Relaxed structures from a DFT study of an adlayer of atomic Si on Si-terminated Mo5Si3(110)

They can include metastable forms and reference structures, such as a clean host or a free molecule. Learned potentials proposed many of the starting structures, and made any amorphous part.

A slab (Mo30Si40), relaxed in rev-vdW-DF2 with the first 21 atoms held:
70
Lattice="10.0396 0 0 -0.743 10.012 0 0 0 22.5" pbc="T T F"
Si 9.141 0.834 6
Si 7.344 2.503 6
Si 5.547 4.172 6
Si 3.75 5.84 6
Si 1.953 7.509 6
Si 0.156 9.178 6
Mo 6.842 0.161 7.01
Mo 1.4 1.508 7.01
Mo 3.248 3.498 7.01
Mo 7.846 4.845 7.01
Mo -0.346 6.835 7.01
Mo 4.251 8.183 7.01
Si 4.121 0.834 7.129
Si 0.527 4.172 7.129
Si 6.973 7.509 7.129
Mo 8.93 2.409 8.058
Mo 5.758 2.597 8.058
Mo 5.335 5.746 8.058
Mo 2.164 5.935 8.058
Mo 1.741 9.083 8.058
Mo 8.61 9.272 8.058
Mo 5.016 0.022 9.426
Si 7.478 0.84 9.392
Si 0.779 0.85 9.405
Mo 3.219 1.659 9.429
Mo 1.41 3.353 9.414
Si 3.884 4.176 9.368
Si 7.218 4.16 9.389
Mo 9.658 4.999 9.394
Mo 7.851 6.693 9.425
Si 0.259 7.505 9.402
Si 3.643 7.526 9.377
Mo 6.087 8.347 9.401
Mo 2.186 5.986 10.71
Mo 1.705 9.082 10.742
Mo 8.928 2.396 10.806
Mo 5.763 2.583 10.785
Mo 5.337 5.733 10.76
Mo 8.625 9.319 10.755
Si 4.088 0.852 11.748
Si 0.479 4.248 11.674
Si 6.928 7.545 11.726
Mo 6.862 0.171 11.8
Mo 3.268 3.508 11.756
Mo 7.82 4.796 11.787
Mo 4.239 8.206 11.797
Mo 1.328 1.545 11.873
Mo -0.389 6.829 11.86
Si 7.325 2.47 12.842
Si 5.566 4.19 12.828
Si 3.724 5.83 12.823
Si 1.954 7.506 12.847
Si 9.162 0.822 12.949
Si 0.181 9.143 12.899
Si 1.683 3.635 13.715
Si 7.901 6.928 13.913
Si 3.66 9.632 13.917
Si 3.637 2.131 13.963
Si 5.487 7.698 14.017
Si 0.246 5.544 14.052
Si 6.593 0.225 14.448
Si 8.167 4.642 14.373
Si 1.41 1.456 14.505
Si 7.998 9.233 14.782
Si 1.542 9.123 14.968
Si 5.08 3.681 15.112
Si 4.204 5.975 15.182
Si 1.912 6.768 15.228
Si 7.241 2.587 15.261
Si 9.324 1.329 15.591

A slab (Mo30Si40), relaxed in rev-vdW-DF2 with the first 21 atoms held:
70
Lattice="10.0396 0 0 -0.743 10.012 0 0 0 22.5" pbc="T T F"
Si 9.141 0.834 6
Si 7.344 2.503 6
Si 5.547 4.172 6
Si 3.75 5.84 6
Si 1.953 7.509 6
Si 0.156 9.178 6
Mo 6.842 0.161 7.01
Mo 1.4 1.508 7.01
Mo 3.248 3.498 7.01
Mo 7.846 4.845 7.01
Mo -0.346 6.835 7.01
Mo 4.251 8.183 7.01
Si 4.121 0.834 7.129
Si 0.527 4.172 7.129
Si 6.973 7.509 7.129
Mo 8.93 2.409 8.058
Mo 5.758 2.597 8.058
Mo 5.335 5.746 8.058
Mo 2.164 5.935 8.058
Mo 1.741 9.083 8.058
Mo 8.61 9.272 8.058
Mo 5.03 0.027 9.437
Si 7.491 0.832 9.412
Si 0.777 0.866 9.407
Mo 3.22 1.657 9.43
Mo 1.405 3.359 9.421
Si 3.868 4.161 9.355
Si 7.219 4.167 9.391
Mo 9.658 5.004 9.403
Mo 7.864 6.7 9.404
Si 0.259 7.519 9.4
Si 3.643 7.53 9.389
Mo 6.084 8.345 9.391
Mo 5.298 5.687 10.718
Mo 2.167 5.987 10.723
Mo 1.75 9.084 10.725
Mo 8.928 2.414 10.815
Mo 5.789 2.567 10.781
Mo 8.657 9.338 10.767
Si 6.891 7.448 11.642
Si 4.136 0.852 11.744
Si 0.48 4.241 11.691
Mo 3.27 3.503 11.754
Mo 7.82 4.848 11.808
Mo -0.321 6.831 11.846
Mo 4.274 8.18 11.847
Mo 6.953 0.08 11.864
Mo 1.366 1.562 11.874
Si 5.551 4.186 12.808
Si 3.721 5.808 12.829
Si 7.26 2.456 12.874
Si 1.996 7.517 12.876
Si 0.387 9.275 12.902
Si 9.225 1.062 13.008
Si 8.195 8.686 13.435
Si 1.665 3.605 13.776
Si 3.622 2.096 13.938
Si 7.447 6.504 13.906
Si 3.839 9.777 13.93
Si 0.31 5.603 14.028
Si 5.321 7.551 14.199
Si 8.372 4.497 14.396
Si 6.121 9.802 14.494
Si 1.384 1.418 14.599
Si 1.74 9.154 14.956
Si 5.128 3.603 15.082
Si 4.07 5.847 15.234
Si 7.319 2.623 15.292
Si 1.881 6.801 15.316
Si 8.916 0.803 15.509

A slab (Mo30Si42), relaxed in rev-vdW-DF2 with the first 21 atoms held:
72
Lattice="10.0396 0 0 -0.743 10.012 0 0 0 22.5" pbc="T T F"
Si 9.141 0.834 6
Si 7.344 2.503 6
Si 5.547 4.172 6
Si 3.75 5.84 6
Si 1.953 7.509 6
Si 0.156 9.178 6
Mo 6.842 0.161 7.01
Mo 1.4 1.508 7.01
Mo 3.248 3.498 7.01
Mo 7.846 4.845 7.01
Mo -0.346 6.835 7.01
Mo 4.251 8.183 7.01
Si 4.121 0.834 7.129
Si 0.527 4.172 7.129
Si 6.973 7.509 7.129
Mo 8.93 2.409 8.058
Mo 5.758 2.597 8.058
Mo 5.335 5.746 8.058
Mo 2.164 5.935 8.058
Mo 1.741 9.083 8.058
Mo 8.61 9.272 8.058
Mo 5.01 0.01 9.412
Si 0.782 0.842 9.394
Si 7.461 0.827 9.394
Mo 3.233 1.659 9.412
Mo 1.416 3.348 9.412
Si 3.867 4.165 9.393
Si 7.227 4.179 9.394
Mo -0.361 4.997 9.412
Mo 7.861 6.685 9.412
Si 0.273 7.502 9.394
Si 3.633 7.517 9.394
Mo 6.084 8.334 9.412
Mo 8.92 2.398 10.746
Mo 5.769 2.609 10.746
Mo 5.326 5.736 10.746
Mo 2.174 5.946 10.746
Mo 1.732 9.074 10.746
Mo 8.62 9.283 10.746
Si 4.122 0.836 11.733
Si 0.527 4.173 11.733
Si 6.973 7.51 11.733
Mo 6.828 0.146 11.849
Mo 1.416 1.525 11.849
Mo 3.234 3.484 11.849
Mo 7.861 4.862 11.85
Mo -0.36 6.821 11.849
Mo 4.266 8.2 11.85
Si 9.142 0.835 12.822
Si 7.344 2.504 12.822
Si 5.547 4.173 12.821
Si 3.75 5.842 12.821
Si 1.953 7.511 12.821
Si 0.156 9.179 12.822
Si 2.381 0.776 14.229
Si 5.86 0.892 14.226
Si 0.598 2.433 14.229
Si 4.051 2.572 14.225
Si 8.827 4.114 14.23
Si 2.264 4.229 14.225
Si 7.043 5.77 14.229
Si 0.456 5.911 14.226
Si 5.232 7.453 14.229
Si 8.711 7.566 14.224
Si 3.449 9.109 14.229
Si 6.903 9.247 14.225
Si 9.141 0.837 15.38
Si 7.343 2.502 15.379
Si 5.548 4.171 15.38
Si 3.749 5.839 15.378
Si 1.952 7.51 15.379
Si 0.152 9.177 15.379

A slab (Mo30Si42), relaxed in rev-vdW-DF2 with the first 21 atoms held:
72
Lattice="10.0396 0 0 -0.743 10.012 0 0 0 22.5" pbc="T T F"
Si 9.141 0.834 6
Si 7.344 2.503 6
Si 5.547 4.172 6
Si 3.75 5.84 6
Si 1.953 7.509 6
Si 0.156 9.178 6
Mo 6.842 0.161 7.01
Mo 1.4 1.508 7.01
Mo 3.248 3.498 7.01
Mo 7.846 4.845 7.01
Mo -0.346 6.835 7.01
Mo 4.251 8.183 7.01
Si 4.121 0.834 7.129
Si 0.527 4.172 7.129
Si 6.973 7.509 7.129
Mo 8.93 2.409 8.058
Mo 5.758 2.597 8.058
Mo 5.335 5.746 8.058
Mo 2.164 5.935 8.058
Mo 1.741 9.083 8.058
Mo 8.61 9.272 8.058
Mo 5.01 0.009 9.412
Si 0.782 0.841 9.393
Si 7.462 0.827 9.394
Mo 3.234 1.659 9.413
Mo 1.416 3.347 9.412
Si 3.868 4.164 9.394
Si 7.227 4.179 9.393
Mo -0.36 4.997 9.413
Mo 7.862 6.684 9.412
Si 0.273 7.502 9.394
Si 3.633 7.516 9.393
Mo 6.085 8.334 9.413
Mo 8.92 2.399 10.746
Mo 5.769 2.608 10.746
Mo 5.327 5.736 10.746
Mo 2.174 5.945 10.746
Mo 1.732 9.073 10.746
Mo 8.62 9.283 10.746
Si 4.122 0.834 11.733
Si 0.528 4.172 11.733
Si 6.973 7.509 11.733
Mo 6.829 0.146 11.849
Mo 1.416 1.525 11.847
Mo 3.234 3.484 11.849
Mo 7.861 4.862 11.848
Mo -0.36 6.82 11.849
Mo 4.267 8.199 11.848
Si 9.143 0.836 12.821
Si 7.345 2.504 12.821
Si 5.548 4.173 12.821
Si 3.751 5.841 12.821
Si 1.955 7.51 12.821
Si 0.157 9.179 12.821
Si 2.387 0.78 14.224
Si 5.864 0.895 14.229
Si 0.602 2.436 14.226
Si 4.054 2.576 14.228
Si 8.832 4.117 14.224
Si 2.269 4.232 14.228
Si 7.048 5.775 14.225
Si 0.46 5.913 14.228
Si 5.238 7.454 14.225
Si 8.715 7.57 14.229
Si 3.454 9.112 14.225
Si 6.906 9.25 14.227
Si 9.145 0.838 15.378
Si 7.348 2.507 15.378
Si 5.552 4.175 15.377
Si 3.754 5.843 15.377
Si 1.958 7.513 15.377
Si 0.16 9.181 15.378

A slab (Mo30Si43), relaxed in rev-vdW-DF2 with the first 21 atoms held:
73
Lattice="10.0396 0 0 -0.743 10.012 0 0 0 22.5" pbc="T T F"
Si 9.141 0.834 6
Si 7.344 2.503 6
Si 5.547 4.172 6
Si 3.75 5.84 6
Si 1.953 7.509 6
Si 0.156 9.178 6
Mo 6.842 0.161 7.01
Mo 1.4 1.508 7.01
Mo 3.248 3.498 7.01
Mo 7.846 4.845 7.01
Mo -0.346 6.835 7.01
Mo 4.251 8.183 7.01
Si 4.121 0.834 7.129
Si 0.527 4.172 7.129
Si 6.973 7.509 7.129
Mo 8.93 2.409 8.058
Mo 5.758 2.597 8.058
Mo 5.335 5.746 8.058
Mo 2.164 5.935 8.058
Mo 1.741 9.083 8.058
Mo 8.61 9.272 8.058
Mo 5.013 0.016 9.416
Si 0.781 0.845 9.392
Si 7.457 0.823 9.409
Mo 3.237 1.663 9.413
Mo 1.425 3.356 9.404
Si 3.873 4.16 9.402
Si 7.23 4.179 9.392
Mo -0.353 5.006 9.404
Mo 7.865 6.688 9.412
Si 0.268 7.507 9.402
Si 3.634 7.518 9.38
Mo 6.09 8.337 9.416
Mo 8.928 2.407 10.726
Mo 5.336 5.736 10.745
Mo 2.182 5.953 10.746
Mo 1.732 9.083 10.745
Mo 5.773 2.613 10.761
Mo 8.624 9.289 10.761
Si 4.132 0.838 11.727
Si 0.53 4.175 11.711
Si 6.976 7.52 11.727
Mo 1.44 1.542 11.845
Mo 7.876 4.888 11.845
Mo 4.263 8.194 11.809
Mo 6.845 0.162 11.913
Mo 3.24 3.514 11.882
Mo -0.329 6.828 11.881
Si 9.169 0.877 12.823
Si 7.384 2.534 12.823
Si 5.576 4.205 12.819
Si 3.78 5.874 12.821
Si 1.984 7.542 12.82
Si 0.187 9.209 12.819
Si 2.471 0.863 14.164
Si 5.888 0.956 14.24
Si 0.733 2.605 14.169
Si 8.989 4.262 14.169
Si 7.122 5.865 14.163
Si 5.296 7.531 14.162
Si 3.524 9.177 14.16
Si 6.966 9.279 14.239
Si 4.116 2.652 14.294
Si 2.374 4.359 14.302
Si 0.578 6.026 14.301
Si 8.787 7.637 14.293
Si 9.423 0.96 15.315
Si 7.448 2.794 15.312
Si 5.593 4.287 15.341
Si 0.268 9.233 15.34
Si 3.865 5.966 15.424
Si 2.069 7.632 15.422
Si 7.28 0.633 16.356

A slab (Mo30Si43), relaxed in rev-vdW-DF2 with the first 21 atoms held:
73
Lattice="10.0396 0 0 -0.743 10.012 0 0 0 22.5" pbc="T T F"
Si 9.141 0.834 6
Si 7.344 2.503 6
Si 5.547 4.172 6
Si 3.75 5.84 6
Si 1.953 7.509 6
Si 0.156 9.178 6
Mo 6.842 0.161 7.01
Mo 1.4 1.508 7.01
Mo 3.248 3.498 7.01
Mo 7.846 4.845 7.01
Mo -0.346 6.835 7.01
Mo 4.251 8.183 7.01
Si 4.121 0.834 7.129
Si 0.527 4.172 7.129
Si 6.973 7.509 7.129
Mo 8.93 2.409 8.058
Mo 5.758 2.597 8.058
Mo 5.335 5.746 8.058
Mo 2.164 5.935 8.058
Mo 1.741 9.083 8.058
Mo 8.61 9.272 8.058
Mo 5.023 0.019 9.42
Si 7.475 0.816 9.417
Si 0.796 0.856 9.386
Mo 3.242 1.663 9.414
Mo 1.419 3.356 9.415
Si 3.85 4.148 9.39
Si 7.226 4.183 9.387
Mo -0.351 5.012 9.423
Mo 7.87 6.693 9.402
Si 0.26 7.514 9.423
Si 3.636 7.515 9.388
Mo 6.093 8.342 9.401
Mo 8.937 2.412 10.734
Mo 5.275 5.68 10.709
Mo 1.741 9.089 10.737
Mo 8.667 9.334 10.738
Mo 5.782 2.596 10.759
Mo 2.159 5.96 10.763
Si 6.866 7.391 11.64
Si 4.136 0.838 11.732
Si 0.533 4.188 11.734
Mo 1.466 1.574 11.841
Mo 7.878 4.863 11.831
Mo 4.271 8.217 11.831
Mo 6.851 0.161 11.894
Mo 3.278 3.526 11.895
Mo -0.358 6.851 11.917
Si 7.365 2.511 12.825
Si 5.589 4.209 12.817
Si 3.786 5.882 12.817
Si 1.964 7.532 12.828
Si 9.272 1.026 12.882
Si 0.329 9.317 12.888
Si 8.023 8.68 13.231
Si 8.951 4.195 14.111
Si 7.121 5.853 14.15
Si 5.327 7.527 14.149
Si 3.535 9.228 14.115
Si 2.557 0.971 14.232
Si 0.792 2.609 14.237
Si 6.047 0.934 14.325
Si 4.23 2.698 14.311
Si 2.399 4.396 14.317
Si 0.514 6.073 14.325
Si 8.681 7.44 15.2
Si 6.804 9.166 15.257
Si 9.322 1.033 15.388
Si 7.501 2.654 15.372
Si 5.692 4.301 15.434
Si 3.885 5.984 15.43
Si 2.11 7.665 15.375
Si 0.362 9.368 15.393

A slab (Mo30Si43), relaxed in rev-vdW-DF2 with the first 21 atoms held:
73
Lattice="10.0396 0 0 -0.743 10.012 0 0 0 22.5" pbc="T T F"
Si 9.141 0.834 6
Si 7.344 2.503 6
Si 5.547 4.172 6
Si 3.75 5.84 6
Si 1.953 7.509 6
Si 0.156 9.178 6
Mo 6.842 0.161 7.01
Mo 1.4 1.508 7.01
Mo 3.248 3.498 7.01
Mo 7.846 4.845 7.01
Mo -0.346 6.835 7.01
Mo 4.251 8.183 7.01
Si 4.121 0.834 7.129
Si 0.527 4.172 7.129
Si 6.973 7.509 7.129
Mo 8.93 2.409 8.058
Mo 5.758 2.597 8.058
Mo 5.335 5.746 8.058
Mo 2.164 5.935 8.058
Mo 1.741 9.083 8.058
Mo 8.61 9.272 8.058
Mo 5.025 0.018 9.422
Si 7.475 0.815 9.419
Si 0.797 0.856 9.385
Mo 3.243 1.662 9.415
Mo 1.42 3.355 9.415
Si 3.852 4.146 9.39
Si 7.226 4.181 9.387
Mo -0.351 5.01 9.422
Mo 7.87 6.692 9.402
Si 0.262 7.513 9.42
Si 3.638 7.514 9.387
Mo 6.094 8.341 9.402
Mo 8.938 2.408 10.735
Mo 5.276 5.677 10.709
Mo 1.745 9.088 10.735
Mo 8.668 9.331 10.736
Mo 5.785 2.592 10.761
Mo 2.162 5.957 10.761
Si 6.866 7.39 11.642
Si 4.138 0.837 11.733
Si 0.533 4.185 11.733
Mo 1.465 1.574 11.84
Mo 7.88 4.863 11.829
Mo 4.272 8.214 11.83
Mo 6.857 0.154 11.904
Mo 3.278 3.526 11.894
Mo -0.35 6.845 11.904
Si 7.367 2.511 12.826
Si 5.59 4.208 12.817
Si 3.787 5.881 12.817
Si 1.964 7.528 12.827
Si 9.271 1.019 12.885
Si 0.335 9.317 12.885
Si 8.044 8.659 13.23
Si 8.948 4.199 14.112
Si 7.118 5.858 14.149
Si 5.32 7.528 14.149
Si 3.53 9.23 14.112
Si 2.552 0.974 14.234
Si 0.787 2.613 14.234
Si 6.034 0.945 14.325
Si 4.219 2.705 14.313
Si 2.39 4.404 14.314
Si 0.501 6.083 14.325
Si 8.66 7.451 15.228
Si 6.795 9.183 15.229
Si 9.321 1.042 15.391
Si 7.496 2.66 15.372
Si 5.687 4.306 15.431
Si 3.878 5.986 15.432
Si 2.103 7.668 15.372
Si 0.354 9.368 15.391
